Relaxed structures from a DFT study of acac adsorbed on Ru/Si-terminated CsCl-type RuSi(110)

They can include metastable forms and reference structures, such as a clean host or a free molecule. Learned potentials proposed many of the starting structures, and made any amorphous part.

A slab (C5H7O2Ru32Si32), relaxed in rev-vdW-DF2 with the first 32 atoms held:
78
Lattice="10.1525 0 0 -3.3842 9.5719 0 0 0 25" pbc="T T F"
Ru 0.846 1.196 6
Si 3.384 1.196 6
Ru 5.922 1.196 6
Si 8.46 1.196 6
Si 0 3.59 6
Ru 2.538 3.59 6
Si 5.076 3.59 6
Ru 7.614 3.59 6
Ru -0.846 5.982 6
Si 1.692 5.982 6
Ru 4.23 5.982 6
Si 6.768 5.982 6
Si -1.692 8.375 6
Ru 0.846 8.375 6
Si 3.384 8.375 6
Ru 5.922 8.375 6
Si 0 0 8.072
Ru 2.538 0 8.072
Si 5.076 0 8.072
Ru 7.614 0 8.072
Ru -0.846 2.393 8.072
Si 1.692 2.393 8.072
Ru 4.23 2.393 8.072
Si 6.768 2.393 8.072
Si -1.692 4.786 8.072
Ru 0.846 4.786 8.072
Si 3.384 4.786 8.072
Ru 5.922 4.786 8.072
Ru -2.538 7.179 8.072
Si 0 7.179 8.072
Ru 2.538 7.179 8.072
Si 5.076 7.179 8.072
Ru 0.841 1.173 10.075
Ru 5.882 1.199 10.071
Ru 2.554 3.551 10.089
Ru 7.619 3.608 10.068
Ru -0.845 5.995 10.075
Ru 4.245 5.955 10.132
Ru 0.831 8.373 10.075
Ru 5.918 8.367 10.087
Si 3.364 1.182 10.183
Si 8.445 1.22 10.189
Si 0.007 3.595 10.154
Si 1.698 5.979 10.181
Si 6.78 5.987 10.162
Si -1.697 8.362 10.172
Si 3.386 8.387 10.162
Si 5.088 3.57 10.274
Ru 7.617 0.022 12.104
Ru -0.782 2.416 12.114
Ru 0.818 4.788 12.108
Ru 7.599 7.144 12.119
Ru 2.506 7.25 12.101
Ru -0.875 9.542 12.117
Si 5.081 0.049 12.19
Ru 4.226 2.384 12.234
Si -0.013 7.164 12.243
Si 5.076 7.201 12.233
Si 6.758 9.568 12.236
Si 1.746 2.429 12.266
Ru 5.922 4.698 12.251
Si 8.417 4.737 12.324
Si 3.264 4.886 12.511
Si 6.978 2.457 12.7
O 3.746 5.129 14.136
C 4.975 4.407 14.25
O 6.759 2.057 14.411
C 4.56 2.968 14.426
C 5.464 1.941 14.722
H 3.576 2.854 14.896
H 2.171 9.401 15.101
H 6.01 6.044 15.216
C 5.807 4.98 15.386
C 5.116 0.742 15.536
H 6.762 4.448 15.485
H 4.031 0.624 15.647
H 5.241 4.875 16.331
H 5.569 0.868 16.535

A slab (C5H7O2Ru32Si32), relaxed in rev-vdW-DF2 with the first 32 atoms held:
78
Lattice="10.1525 0 0 -3.3842 9.5719 0 0 0 25" pbc="T T F"
Ru 0.846 1.196 6
Si 3.384 1.196 6
Ru 5.922 1.196 6
Si 8.46 1.196 6
Si 0 3.59 6
Ru 2.538 3.59 6
Si 5.076 3.59 6
Ru 7.614 3.59 6
Ru -0.846 5.982 6
Si 1.692 5.982 6
Ru 4.23 5.982 6
Si 6.768 5.982 6
Si -1.692 8.375 6
Ru 0.846 8.375 6
Si 3.384 8.375 6
Ru 5.922 8.375 6
Si 0 0 8.072
Ru 2.538 0 8.072
Si 5.076 0 8.072
Ru 7.614 0 8.072
Ru -0.846 2.393 8.072
Si 1.692 2.393 8.072
Ru 4.23 2.393 8.072
Si 6.768 2.393 8.072
Si -1.692 4.786 8.072
Ru 0.846 4.786 8.072
Si 3.384 4.786 8.072
Ru 5.922 4.786 8.072
Ru -2.538 7.179 8.072
Si 0 7.179 8.072
Ru 2.538 7.179 8.072
Si 5.076 7.179 8.072
Ru 0.846 1.204 10.092
Ru 5.875 1.211 10.098
Ru 2.581 3.563 10.125
Ru 7.613 3.621 10.064
Ru -0.846 5.998 10.082
Ru 4.264 5.958 10.112
Ru 0.852 8.371 10.091
Ru 5.918 8.382 10.08
Si 3.374 1.194 10.201
Si 8.436 1.221 10.199
Si -0.016 3.587 10.172
Si 1.68 5.991 10.181
Si 6.777 5.978 10.194
Si -1.693 8.374 10.16
Si 3.386 8.372 10.174
Si 5.115 3.561 10.256
Ru 7.597 0.009 12.114
Ru -0.848 2.402 12.139
Ru 0.812 4.777 12.111
Ru -2.542 7.206 12.113
Ru 2.555 7.168 12.125
Ru -0.857 9.543 12.117
Si 5.081 0.002 12.167
Ru 5.98 4.73 12.21
Si 3.32 4.796 12.162
Si 5.08 7.211 12.23
Si 10.136 0.009 12.262
Si 1.673 2.377 12.26
Ru 4.226 2.421 12.335
Si 8.457 4.768 12.251
Si 0.002 7.155 12.282
Si 6.853 2.376 12.757
O 5.57 4.976 14.338
O 6.43 2.181 14.431
C 5.068 1.936 14.452
C 4.14 3.047 14.486
H 3.176 2.795 14.94
C 4.668 4.343 14.926
H 1.915 9.397 14.888
H 3.648 0.461 15.18
C 4.721 0.694 15.234
H 3.05 5.172 16.015
C 4.108 4.914 16.195
H 5.001 0.877 16.287
H 4.658 5.817 16.481
H 4.126 4.173 17.008

A slab (C5H7O2Ru32Si32), relaxed in rev-vdW-DF2 with the first 32 atoms held:
78
Lattice="10.1525 0 0 -3.3842 9.5719 0 0 0 25" pbc="T T F"
Ru 0.846 1.196 6
Si 3.384 1.196 6
Ru 5.922 1.196 6
Si 8.46 1.196 6
Si 0 3.59 6
Ru 2.538 3.59 6
Si 5.076 3.59 6
Ru 7.614 3.59 6
Ru -0.846 5.982 6
Si 1.692 5.982 6
Ru 4.23 5.982 6
Si 6.768 5.982 6
Si -1.692 8.375 6
Ru 0.846 8.375 6
Si 3.384 8.375 6
Ru 5.922 8.375 6
Si 0 0 8.072
Ru 2.538 0 8.072
Si 5.076 0 8.072
Ru 7.614 0 8.072
Ru -0.846 2.393 8.072
Si 1.692 2.393 8.072
Ru 4.23 2.393 8.072
Si 6.768 2.393 8.072
Si -1.692 4.786 8.072
Ru 0.846 4.786 8.072
Si 3.384 4.786 8.072
Ru 5.922 4.786 8.072
Ru -2.538 7.179 8.072
Si 0 7.179 8.072
Ru 2.538 7.179 8.072
Si 5.076 7.179 8.072
Ru 0.862 1.209 10.071
Ru 5.936 1.198 10.076
Ru 2.544 3.587 10.091
Ru -0.857 6.014 10.097
Ru 4.239 5.964 10.096
Ru 0.854 8.397 10.07
Ru 5.977 8.378 10.067
Si 3.395 1.218 10.166
Si 8.469 1.184 10.152
Si 0.006 3.592 10.179
Si 5.057 3.583 10.164
Ru 7.557 3.659 10.185
Si 1.687 5.979 10.16
Si 3.402 8.341 10.178
Si -1.662 8.398 10.176
Si 6.762 6.032 10.258
Ru 2.565 0.061 12.104
Ru 9.31 2.349 12.089
Ru 4.278 2.414 12.124
Ru 0.863 4.788 12.125
Ru 2.459 7.165 12.122
Ru 4.244 9.51 12.085
Si 6.76 2.248 12.193
Ru -2.489 7.191 12.228
Si 6.766 9.56 12.172
Si 1.691 2.419 12.271
Si -1.604 4.766 12.336
Si 3.397 4.827 12.309
Ru 5.861 4.974 12.27
Si -0.034 7.179 12.284
Si 1.695 9.564 12.254
Si 4.831 7.149 12.745
O 7.456 4.342 13.785
C 6.617 5.309 14.278
C 7.277 6.641 14.416
O 5.154 7.683 14.425
C 6.456 7.739 14.713
H -1.892 6.629 14.901
H 9.87 0.284 15.075
H 5.366 3.806 15.186
C 5.769 4.8 15.421
C 6.892 8.925 15.502
H 4.938 5.486 15.625
H -2.167 8.989 15.568
H 6.395 4.727 16.329
H 6.473 8.829 16.519

A slab (C5H7O2Ru32Si32), relaxed in rev-vdW-DF2 with the first 32 atoms held:
78
Lattice="10.1525 0 0 -3.3842 9.5719 0 0 0 25" pbc="T T F"
Ru 0.846 1.196 6
Si 3.384 1.196 6
Ru 5.922 1.196 6
Si 8.46 1.196 6
Si 0 3.59 6
Ru 2.538 3.59 6
Si 5.076 3.59 6
Ru 7.614 3.59 6
Ru -0.846 5.982 6
Si 1.692 5.982 6
Ru 4.23 5.982 6
Si 6.768 5.982 6
Si -1.692 8.375 6
Ru 0.846 8.375 6
Si 3.384 8.375 6
Ru 5.922 8.375 6
Si 0 0 8.072
Ru 2.538 0 8.072
Si 5.076 0 8.072
Ru 7.614 0 8.072
Ru -0.846 2.393 8.072
Si 1.692 2.393 8.072
Ru 4.23 2.393 8.072
Si 6.768 2.393 8.072
Si -1.692 4.786 8.072
Ru 0.846 4.786 8.072
Si 3.384 4.786 8.072
Ru 5.922 4.786 8.072
Ru -2.538 7.179 8.072
Si 0 7.179 8.072
Ru 2.538 7.179 8.072
Si 5.076 7.179 8.072
Ru 0.838 1.175 10.07
Ru 5.868 1.194 10.067
Ru 2.549 3.558 10.097
Ru 7.606 3.608 10.096
Ru -0.852 5.986 10.091
Ru 0.83 8.363 10.071
Ru 5.908 8.374 10.076
Si 3.355 1.174 10.176
Si 8.442 1.23 10.178
Si 0.005 3.593 10.16
Ru 4.287 5.913 10.185
Si 1.686 5.979 10.179
Si 6.788 5.989 10.164
Si -1.703 8.354 10.165
Si 3.376 8.388 10.151
Si 5.083 3.539 10.258
Ru 7.6 0.062 12.085
Ru -0.767 2.407 12.121
Ru 0.829 4.784 12.125
Ru 2.534 7.223 12.089
Ru 7.566 7.158 12.124
Ru -0.874 9.511 12.104
Si 5.078 0.012 12.17
Ru 4.181 2.38 12.229
Si 5.084 7.324 12.194
Si -0.003 0.008 12.254
Si 1.726 2.393 12.284
Ru 5.984 4.598 12.27
Si 8.448 4.744 12.309
Si 3.296 4.805 12.338
Si 0.001 7.153 12.271
Si 7.014 2.423 12.746
O 4.386 5.229 13.786
C 5.23 4.265 14.279
O 6.697 1.892 14.427
C 4.573 2.932 14.42
C 5.396 1.835 14.719
H 3.589 2.942 14.905
H 1.966 9.288 15.056
H 6.471 5.775 15.186
C 6.079 4.777 15.419
C 4.964 0.646 15.504
H 3.872 0.591 15.595
H 6.917 4.098 15.618
H 5.457 4.841 16.331
H 5.408 0.723 16.512
